Relaxed surfaces of TaHf3Sc8N12 (C2)

Miller indices refer to the conventional cell with roughly a = 5.5 Å, b = 9.5 Å, c = 10.5 Å, beta = 100.0°. A slab's termination, or an adsorbate's site, needn't be the most stable one. Unless it was free, the lattice is the bulk crystal's, which may come from another functional.

A (101) slab (15 Hf, 60 N, 40 Sc and 5 Ta atoms), relaxed in r2SCAN:
120
Lattice="9.5156 0 0 0 12.6957 0 0 0 24.0637" pbc="T T F"
N 0.029 0.028 7.542
N 3.218 0.076 7.543
N 6.262 0.074 7.549
N 3.143 6.362 7.541
N 6.373 6.361 7.538
N 0 9.479 7.526
Sc 7.921 1.586 7.616
N 3.218 3.09 7.553
N 6.28 3.111 7.583
N 0.018 3.156 7.588
Sc 1.584 4.749 7.634
Sc 7.937 4.74 7.612
Sc 4.755 4.75 7.63
N 0 6.372 7.551
Hf 1.594 7.915 7.644
Sc 4.759 7.909 7.59
Hf 7.919 7.917 7.64
N 3.146 9.495 7.574
N 6.37 9.502 7.569
Sc 1.579 11.119 7.615
Sc 4.757 11.137 7.596
Sc 7.937 11.128 7.611
Hf 1.582 1.587 7.673
Ta 4.765 1.572 7.762
N 1.566 1.603 9.747
N 4.764 1.593 9.743
N 1.601 7.937 9.713
N 7.914 7.941 9.71
N 7.944 1.614 9.766
Sc 3.164 3.204 9.846
Hf 6.366 3.196 9.841
Ta 9.504 3.168 9.829
N 1.568 4.732 9.774
N 4.764 4.746 9.779
N 7.942 4.727 9.758
Sc 3.195 6.308 9.824
Sc 6.327 6.317 9.832
Sc 9.51 6.31 9.848
N 4.758 7.947 9.752
Sc -0.001 9.54 9.814
Hf 3.181 9.523 9.818
Hf 6.337 9.53 9.814
N 1.596 11.092 9.772
N 4.757 11.083 9.751
N 7.921 11.095 9.761
Sc 3.163 12.684 9.833
Sc 6.372 12.692 9.83
Sc 9.497 12.694 9.816
Sc 1.581 1.598 12.006
Sc 4.752 1.579 12.012
Sc 7.941 1.607 12.021
N 0.004 3.175 12.024
N 3.183 3.193 12.037
N 6.328 3.186 12.035
Hf 1.576 4.753 12.032
Ta 4.762 4.753 12.032
Sc 7.939 4.753 12.032
N 0.004 6.332 12.04
N 3.183 6.313 12.027
N 6.328 6.321 12.029
Sc 7.941 7.9 12.043
N 0.001 9.523 12.026
N 3.159 9.521 11.999
N 6.357 9.516 12.002
Hf 1.59 11.101 12.032
Sc 4.76 11.101 12.032
Hf 7.925 11.101 12.032
N 0.001 12.679 12.037
Sc 1.581 7.908 12.058
Sc 4.752 7.927 12.052
N 3.159 12.682 12.064
N 6.357 12.686 12.061
Sc 3.195 3.198 14.24
Sc 6.327 3.19 14.231
Sc 9.51 3.197 14.216
Sc 3.164 6.303 14.217
Hf 6.366 6.311 14.223
Ta 9.504 6.338 14.235
Sc 3.163 9.518 14.23
Sc 6.372 9.51 14.233
Sc 9.497 9.508 14.248
Sc -0.001 12.662 14.249
Hf 3.181 12.679 14.246
Hf 6.337 12.672 14.249
N 4.758 1.559 14.312
N 1.568 4.775 14.29
N 4.764 4.761 14.284
N 7.942 4.78 14.306
N 1.566 7.904 14.316
N 4.764 7.914 14.32
N 7.944 7.893 14.297
N 1.596 11.11 14.292
N 4.757 11.12 14.312
N 7.921 11.107 14.302
N 1.601 1.57 14.35
N 7.914 1.565 14.354
Ta 4.765 7.935 16.301
Hf 1.594 1.591 16.42
Hf 7.919 1.59 16.423
Sc 1.584 4.757 16.43
Sc 4.755 4.756 16.433
Hf 1.582 7.92 16.39
Sc 7.921 7.92 16.448
Sc 1.579 11.083 16.449
N 0 0.028 16.537
N 3.146 0.011 16.489
N 6.37 0.005 16.495
Sc 4.759 1.598 16.474
N 0 3.135 16.512
N 3.143 3.145 16.523
N 6.373 3.145 16.526
Sc 7.937 4.766 16.452
N 0.018 6.35 16.476
N 3.218 6.416 16.51
N 6.28 6.396 16.481
N 3.218 9.43 16.521
N 6.262 9.433 16.515
N 0.029 9.479 16.521
Sc 4.757 11.065 16.468
Sc 7.937 11.075 16.453

A (13-3) slab (15 Hf, 60 N, 40 Sc and 5 Ta atoms), relaxed in r2SCAN with the first 24 atoms held:
120
Lattice="9.5143 0 0 -3.1698 12.6958 0 0 0 24.0667" pbc="T T F"
Sc -0.001 0.011 12.023
Sc 3.165 0.016 12.033
Sc 6.349 0.004 12.014
N 1.556 1.616 12.017
N 4.768 1.595 11.987
N 7.951 1.626 12.032
Ta 0.001 3.169 12.033
Sc 3.172 3.17 12.034
Hf 6.344 3.169 12.033
N 1.556 4.722 12.049
N 7.95 4.713 12.036
Sc -0.011 6.328 12.044
Sc 3.174 6.328 12.043
Sc 6.358 6.329 12.043
N 1.572 7.941 12.014
N 4.775 7.935 12.018
N -1.584 7.958 12.036
Hf 0.001 9.517 12.033
Sc 3.173 9.517 12.033
Hf 6.346 9.518 12.035
N -1.584 11.078 12.03
N 1.571 11.099 12.049
N 4.768 4.744 12.08
N 4.774 11.092 12.053
N 7.974 1.504 7.549
N 1.559 4.777 7.541
N 7.93 4.797 7.543
N -1.584 7.895 7.53
N 1.616 11.139 7.535
N -1.664 11.186 7.549
N 4.806 11.19 7.544
Sc 3.164 0.002 7.61
N 1.519 1.524 7.576
N 4.777 1.576 7.587
Sc 0.001 3.156 7.635
Sc 3.185 3.174 7.606
Sc 6.336 3.17 7.632
N 4.785 4.77 7.552
Hf 0.009 6.332 7.645
Sc 3.172 6.323 7.599
Hf 6.337 6.335 7.649
N 1.562 7.921 7.571
N 4.783 7.912 7.575
Sc -0.002 9.543 7.611
Sc 3.167 9.532 7.594
Sc 6.348 9.549 7.619
Hf 6.339 0.002 7.666
Ta -3.163 12.684 7.762
N 0.008 0.004 9.745
N 6.32 0.023 9.742
N 0.015 6.346 9.721
N 6.334 6.352 9.721
N 3.173 9.496 9.746
N 3.188 0.035 9.764
Hf 1.611 1.611 9.833
Ta 4.745 1.593 9.821
Sc 7.921 1.615 9.84
N 3.185 3.146 9.756
N 6.325 3.148 9.777
N 0.006 3.163 9.792
Sc 1.606 4.731 9.832
Sc 4.739 4.731 9.845
Sc 7.936 4.716 9.833
N 3.171 6.373 9.757
Hf 1.597 7.948 9.816
Hf 4.746 7.94 9.816
Sc -1.586 7.953 9.823
N 0.014 9.511 9.768
N 6.33 9.513 9.778
Sc -1.552 11.102 9.816
Sc 1.574 11.122 9.821
Sc 4.74 11.096 9.838
Sc 1.587 1.617 14.221
Sc 4.766 1.607 14.221
Sc 7.915 1.613 14.246
Hf 1.611 4.732 14.235
Ta 4.743 4.746 14.246
Sc 7.92 4.721 14.226
Sc -1.597 7.944 14.243
Sc 1.624 7.929 14.235
Sc 4.738 7.911 14.248
Sc -1.582 11.086 14.243
Hf 4.748 11.087 14.25
N 0.007 3.176 14.275
N 3.186 3.193 14.306
N 6.324 3.19 14.295
N 0.007 6.336 14.322
N 3.189 6.305 14.305
N 6.322 6.316 14.322
N 0.013 9.521 14.29
N 3.173 9.537 14.328
N 6.334 9.525 14.291
Hf 1.598 11.089 14.253
N 0.013 12.678 14.348
N 3.175 12.664 14.308
N 6.33 12.689 14.345
Ta 0.011 6.351 16.306
Hf 3.178 0.006 16.42
Hf 9.509 0.01 16.421
Sc -0.008 3.184 16.432
Sc 6.334 3.155 16.44
Hf 6.34 6.334 16.399
Sc -0.005 9.487 16.447
Sc 6.342 0.009 16.466
N 1.586 1.543 16.525
N 4.732 1.568 16.515
N 7.956 1.562 16.523
Sc 3.185 3.177 16.456
N 1.523 4.816 16.49
N 4.779 4.762 16.48
N 7.978 4.834 16.517
Sc 3.165 6.338 16.458
N -1.539 7.843 16.522
N 1.504 7.848 16.518
N 4.788 7.897 16.533
Sc 3.179 9.493 16.478
Sc 6.349 9.501 16.451
N -1.584 11.144 16.535
N 1.563 11.117 16.496
N 4.784 11.115 16.495
